Relaxed structures: Pmn21 Ag3PS4(110) on R-3m RbYS2(10-11)

2 cells of Ag3PS4(110) on 4 of RbYS2(10-11), with [1-10] along [2-31-1]; the film is strained by −1.7% and −4.2% in the plane and +3.5% along its normal. The learned potential PET-MAD placed the film on the substrate, for up to three pairs of terminations. DFT then relaxed up to 6 Å on each side of the interface, with the rest of the substrate held and the rest of the film rigid, and the same atoms of each slab alone.

The interface (60 Ag, 20 P, 24 Rb, 128 S and 24 Y atoms), relaxed in r2SCAN+rVV10:
256
Lattice="-6.0712 -7.7058 0 10.1187 -7.7058 0 0 0 61.44" pbc="T T F"
Rb -2.048 -10.569 6.941
Rb 6.047 -10.569 6.941
S -4.017 -8.286 7.943
S 4.078 -8.286 7.943
S -0.031 -8.341 7.978
S 8.064 -8.341 7.978
Y 4.035 -14.72 9.041
Y 2.011 -7.014 9.041
Y -2.014 -6.955 9.086
Y 6.081 -6.955 9.086
S 2.041 -12.941 9.826
S -4.065 -5.168 9.761
S 0.018 -5.235 9.826
S 4.03 -5.168 9.761
Rb 0.055 -10.448 10.503
Rb 3.995 -10.432 10.479
Rb -1.969 -2.743 10.503
Rb 1.971 -2.726 10.479
S -2.035 -7.933 11.534
S 2.037 -7.93 11.521
S 6.059 -7.933 11.534
S 0.013 -0.224 11.521
Y -4.049 -6.214 12.374
Y 0.004 -6.235 12.384
Y 4.046 -6.214 12.374
Y 8.099 -6.235 12.384
S 0 -12.314 13.305
S 4.048 -12.314 13.305
S -2.024 -4.608 13.305
S 2.024 -4.608 13.305
Rb -2.024 -9.832 14.107
Rb 2.024 -9.832 14.107
Rb 6.071 -9.832 14.107
Rb 0 -2.126 14.107
S -4.048 -7.35 14.908
S 0 -7.35 14.908
S 4.048 -7.35 14.908
S 8.095 -7.35 14.908
Y 4.048 -13.419 15.839
Y -2.024 -5.713 15.839
Y 2.024 -5.713 15.839
Y 6.071 -5.713 15.839
S 2.024 -11.782 16.77
S 6.071 -11.782 16.77
S 0 -4.077 16.77
S 4.048 -4.077 16.77
Rb 0 -9.3 17.571
Rb 4.048 -9.3 17.571
Rb 8.095 -9.3 17.571
Rb 2.024 -1.595 17.571
S 4.048 -14.524 18.372
S -2.024 -6.818 18.372
S 2.024 -6.818 18.372
S 6.071 -6.818 18.372
Y 2.024 -12.887 19.304
Y -4.048 -5.182 19.304
Y 0 -5.182 19.304
Y 4.048 -5.182 19.304
S 0 -11.251 20.235
S 4.048 -11.251 20.235
S -2.024 -3.545 20.235
S 2.024 -3.545 20.235
Rb -2.024 -8.769 21.036
Rb 2.024 -8.769 21.036
Rb 6.071 -8.769 21.036
Rb 0 -1.063 21.036
S -4.048 -6.287 21.837
S 0 -6.287 21.837
S 4.048 -6.287 21.837
S 8.095 -6.287 21.837
Y 4.035 -12.364 22.743
Y -2.023 -4.67 22.741
Y 2.026 -4.667 22.758
Y 6.087 -4.676 22.783
S -2.013 -10.698 23.642
S 2.028 -10.705 23.639
S 6.092 -10.636 23.554
S -0.026 -2.986 23.692
Rb -4.034 -8.237 24.47
Rb 3.993 -8.112 24.548
Rb 0.02 -8.134 24.673
Rb 8.132 -8.173 24.782
S -2.085 -5.708 25.302
S 2.017 -5.677 25.313
S 4.099 -13.405 25.357
S 6.105 -5.723 25.4
Y 6.021 -11.561 25.982
Y -0.02 -4.065 26.114
Y 4.071 -3.99 26.097
Y 2.104 -11.606 26.157
S 4.114 -10.094 26.946
S 0.005 -10.22 26.973
S 1.988 -2.568 27.102
S -2.061 -2.709 27.328
Rb -4.007 -7.067 27.782
Rb 5.991 -7.969 28.469
Ag -0.254 -10.328 29.436
Ag -2.526 -3.836 29.412
S 3.255 -12.459 29.477
Ag 1.93 -2.617 29.56
S -2.007 -8.489 29.694
S 4.72 -4.936 29.83
S -0.136 -1.041 29.838
Ag 1.01 -12.913 30.283
S 2.013 -9.526 30.292
S -0.108 -5.793 30.386
Ag 4.685 -14.168 30.604
S 5.334 -10.2 30.721
P 3.467 -10.9 30.832
P -1.687 -6.984 30.98
Ag 1.709 -7.19 31.083
S -3.214 -5.588 31.083
P 9.171 -8.719 31.698
S 7.578 -7.408 31.659
P 4.084 -4.765 31.786
S 2.475 -3.511 31.801
S -1.703 -2.866 32.068
Ag 0.387 -9.501 32.254
S 3.668 -6.682 32.41
Ag 5.415 -8.491 32.537
Ag 0.179 -4.444 32.624
S 3.118 -11.486 32.813
S -1.347 -7.771 32.89
S -0.518 -11.758 33.046
S 0.499 -0.442 33.097
Ag 4.643 -13.354 33.343
Ag 1.457 -13.39 33.483
Ag -3.242 -9.325 33.509
Ag -2.302 -3.103 34.466
Ag 2.615 -6.949 34.641
Ag 3.74 -9.976 34.881
S 5.972 -8.954 34.938
Ag -1.32 -6.124 34.881
S 0.913 -5.101 34.938
S 1.454 -9.073 35.014
S -3.605 -5.221 35.014
Ag 9.547 -7.738 35.299
Ag 4.487 -3.885 35.299
S 7.634 -6.26 35.928
S 2.574 -2.408 35.928
P 5.99 -7.433 36.318
S 4.318 -6.271 36.322
P 0.931 -3.58 36.318
S -0.741 -2.418 36.322
P 5.716 -12.908 36.917
S 4.154 -11.603 36.902
P 0.656 -9.055 36.917
S -0.905 -7.75 36.902
S -0.06 -10.945 37.298
S -5.119 -7.092 37.298
Ag 1.884 -12.393 37.953
Ag -3.175 -8.54 37.953
S 6.194 -8.195 38.223
S 1.135 -4.343 38.223
Ag 7.721 -10.139 38.339
S 2.108 -8.674 38.315
Ag 2.661 -6.286 38.339
S -2.951 -4.821 38.315
Ag 4.391 -9.913 38.743
Ag -0.668 -6.06 38.743
Ag -0.61 -11.166 39.738
Ag -5.669 -7.313 39.738
Ag 6.48 -6.498 40.135
Ag 1.421 -2.645 40.135
S 2.641 -13.181 40.193
S -2.418 -9.328 40.193
S 4.195 -5.595 40.269
S -0.865 -1.742 40.269
Ag 6.216 -11.966 40.554
Ag 1.157 -8.113 40.554
S 4.303 -10.488 41.183
S -0.757 -6.635 41.183
P 2.659 -11.661 41.573
S 0.987 -10.499 41.577
P -2.4 -7.808 41.573
S -4.072 -6.646 41.577
P 8.456 -9.43 42.172
S 6.895 -8.124 42.157
P 3.397 -5.577 42.172
S 1.835 -4.272 42.157
S 2.681 -7.467 42.553
S -2.378 -3.614 42.553
Ag 4.624 -8.915 43.208
Ag -0.435 -5.062 43.208
S 2.863 -12.423 43.478
S -2.196 -8.57 43.478
Ag 4.39 -14.367 43.594
Ag -0.669 -10.514 43.594
S 4.848 -5.196 43.57
S -0.211 -1.343 43.57
Ag 7.131 -6.435 43.998
Ag 2.072 -2.582 43.998
Ag 2.131 -7.688 44.993
Ag -2.929 -3.835 44.993
Ag 3.149 -10.726 45.39
S 5.382 -9.703 45.448
Ag -1.91 -6.873 45.39
S 0.322 -5.85 45.448
S 0.864 -9.823 45.523
S -4.196 -5.97 45.523
Ag 8.956 -8.488 45.809
Ag 3.897 -4.635 45.809
S 7.043 -7.01 46.438
S 1.984 -3.157 46.438
P 5.399 -8.183 46.828
S 3.728 -7.02 46.832
P 0.34 -4.33 46.828
S -1.332 -3.168 46.832
P 5.125 -13.658 47.427
S 3.564 -12.352 47.412
P 0.066 -9.805 47.427
S -1.495 -8.499 47.412
S -0.65 -11.694 47.807
S -5.709 -7.842 47.807
Ag 1.294 -13.142 48.463
Ag -3.766 -9.289 48.463
S 5.604 -8.945 48.733
S 0.545 -5.092 48.733
Ag 7.13 -10.889 48.849
S 1.518 -9.424 48.825
Ag 2.071 -7.036 48.849
S -3.542 -5.571 48.825
Ag 3.8 -10.662 49.253
Ag -1.259 -6.809 49.253
Ag 4.886 -4.491 50.258
Ag -0.173 -0.638 50.258
S 8.104 -6.449 50.604
S 3.045 -2.596 50.604
Ag 5.78 -7.351 50.807
Ag 0.72 -3.498 50.807
S 3.454 -6.456 51.062
S -1.605 -2.603 51.062
Ag 1.114 -8.883 51.229
Ag -3.945 -5.03 51.229
S 3.896 -11.563 51.518
S -1.163 -7.711 51.518
S 0.603 -11.345 51.851
S -4.456 -7.492 51.851
P 2.204 -12.624 51.974
P -2.856 -8.771 51.974
Ag 3.747 -9.522 52.837
Ag -1.312 -5.669 52.837
P 7.696 -10.194 53.006
S 6.148 -8.852 52.971
P 2.636 -6.342 53.006
S 1.089 -4.999 52.971
Ag 9.871 -7.64 53.43
Ag 4.811 -3.787 53.43
S 1.88 -8.162 53.525
S -3.179 -4.31 53.525
S 2.435 -13.294 53.887
S -2.625 -9.441 53.887
Ag 6.195 -6.46 53.881
Ag 1.136 -2.608 53.881
S 3.916 -5.82 54.515
S -1.144 -1.967 54.515

The strained slab of Pmn21 Ag3PS4(110) alone (60 Ag, 20 P and 80 S atoms), relaxed in r2SCAN+rVV10:
160
Lattice="-6.0712 -7.7058 0 10.1187 -7.7058 0 0 0 38.4" pbc="T T F"
S 3.088 -12.077 6.564
S -1.973 -8.222 6.566
Ag 4.357 -14.069 7.186
Ag -0.706 -10.216 7.185
S 4.927 -4.932 7.219
S -0.133 -1.079 7.219
S 4.906 -9.531 7.607
S -0.153 -5.679 7.609
Ag 7.285 -5.588 7.614
Ag 2.225 -1.736 7.614
S 1.619 -9.489 7.879
S -3.441 -5.637 7.887
P 3.291 -10.687 8.058
P -1.768 -6.834 8.062
Ag 6.693 -10.933 8.49
Ag 1.634 -7.081 8.493
P 9.306 -8.629 9.141
P 4.247 -4.775 9.142
S 7.634 -7.445 9.194
S 2.575 -3.592 9.194
S 3.704 -6.673 9.711
S -1.356 -2.821 9.71
Ag 5.41 -8.562 9.878
Ag 0.351 -4.707 9.878
Ag 5.256 -13.169 10.025
S 3.443 -11.451 10.013
Ag 0.202 -9.318 10.019
S -1.613 -7.602 10.015
S -0.402 -11.779 10.459
S -5.462 -7.927 10.459
Ag 1.721 -13.204 10.812
Ag -3.339 -9.351 10.812
Ag 2.656 -6.914 11.943
Ag -2.402 -3.061 11.943
Ag 3.758 -9.948 12.213
Ag -1.302 -6.095 12.213
S 1.472 -9.045 12.346
S 5.99 -8.925 12.27
S -3.587 -5.192 12.346
S 0.931 -5.072 12.27
Ag 9.565 -7.71 12.631
Ag 4.505 -3.857 12.631
S 7.652 -6.232 13.26
S 2.592 -2.379 13.26
P 6.008 -7.405 13.65
S 4.336 -6.242 13.654
P 0.949 -3.552 13.65
S -0.723 -2.39 13.654
P 5.734 -12.88 14.249
S 4.172 -11.574 14.234
P 0.674 -9.027 14.249
S -0.887 -7.721 14.234
S -0.042 -10.916 14.63
S -5.101 -7.064 14.63
Ag 1.902 -12.364 15.285
Ag -3.157 -8.511 15.285
S 2.126 -8.646 15.647
S 6.212 -8.167 15.555
S -2.933 -4.793 15.647
S 1.153 -4.314 15.555
Ag 7.739 -10.111 15.671
Ag 2.679 -6.258 15.671
Ag 4.409 -9.884 16.075
Ag -0.65 -6.031 16.075
Ag -0.592 -11.138 17.07
Ag -5.651 -7.285 17.07
S 2.659 -13.153 17.525
S -2.4 -9.3 17.525
Ag 6.498 -6.47 17.467
Ag 1.439 -2.617 17.467
S 4.213 -5.567 17.601
S -0.847 -1.714 17.601
Ag 6.234 -11.937 17.886
Ag 1.175 -8.084 17.886
S 4.321 -10.459 18.515
S -0.739 -6.607 18.515
P 2.677 -11.632 18.905
S 1.005 -10.47 18.909
P -2.382 -7.779 18.905
S -4.054 -6.617 18.909
P 8.474 -9.401 19.504
S 6.913 -8.096 19.489
P 3.415 -5.548 19.504
S 1.853 -4.243 19.489
S 2.699 -7.438 19.884
S -2.361 -3.585 19.884
Ag 4.642 -8.886 20.54
Ag -0.417 -5.033 20.54
S 2.881 -12.394 20.81
S -2.178 -8.541 20.81
Ag 4.408 -14.338 20.926
Ag -0.651 -10.485 20.926
S 4.866 -5.168 20.902
S -0.193 -1.315 20.902
Ag 7.149 -6.406 21.33
Ag 2.09 -2.553 21.33
Ag 2.149 -7.659 22.325
Ag -2.911 -3.807 22.325
Ag 3.167 -10.697 22.722
Ag -1.892 -6.844 22.722
S 5.4 -9.674 22.78
S 0.34 -5.822 22.78
S 0.882 -9.794 22.855
S -4.178 -5.941 22.855
Ag 8.974 -8.459 23.141
Ag 3.915 -4.606 23.141
S 7.061 -6.981 23.77
S 2.002 -3.128 23.77
P 5.417 -8.154 24.16
S 3.746 -6.992 24.164
P 0.358 -4.301 24.16
S -1.314 -3.139 24.164
S 3.582 -12.323 24.744
S -1.477 -8.471 24.744
P 5.143 -13.629 24.759
P 0.084 -9.776 24.759
S -0.632 -11.666 25.139
S -5.691 -7.813 25.139
Ag 1.312 -13.114 25.795
Ag -3.748 -9.261 25.795
S 5.622 -8.916 26.065
S 0.563 -5.063 26.065
Ag 7.148 -10.86 26.181
S 1.536 -9.395 26.157
Ag 2.089 -7.007 26.181
S -3.524 -5.542 26.157
Ag 3.819 -10.634 26.585
Ag -1.241 -6.781 26.585
Ag 4.904 -4.462 27.59
Ag -0.155 -0.609 27.59
S 8.122 -6.42 27.936
S 3.063 -2.567 27.936
Ag 5.798 -7.322 28.139
Ag 0.738 -3.469 28.139
S 3.472 -6.427 28.394
S -1.587 -2.574 28.394
Ag 1.132 -8.854 28.56
Ag -3.927 -5.002 28.56
S 3.914 -11.535 28.85
S -1.145 -7.682 28.85
S 0.621 -11.317 29.183
S -4.438 -7.464 29.183
P 2.222 -12.595 29.306
P -2.838 -8.743 29.306
Ag 3.765 -9.493 30.169
Ag -1.294 -5.64 30.169
P 7.713 -10.166 30.338
S 6.166 -8.823 30.303
P 2.654 -6.313 30.338
S 1.107 -4.97 30.303
Ag 9.889 -7.612 30.762
Ag 4.829 -3.759 30.762
S 1.898 -8.134 30.857
S -3.162 -4.281 30.857
S 2.453 -13.265 31.219
S -2.607 -9.412 31.219
Ag 6.213 -6.432 31.213
Ag 1.154 -2.579 31.213
S 3.934 -5.791 31.847
S -1.126 -1.938 31.847
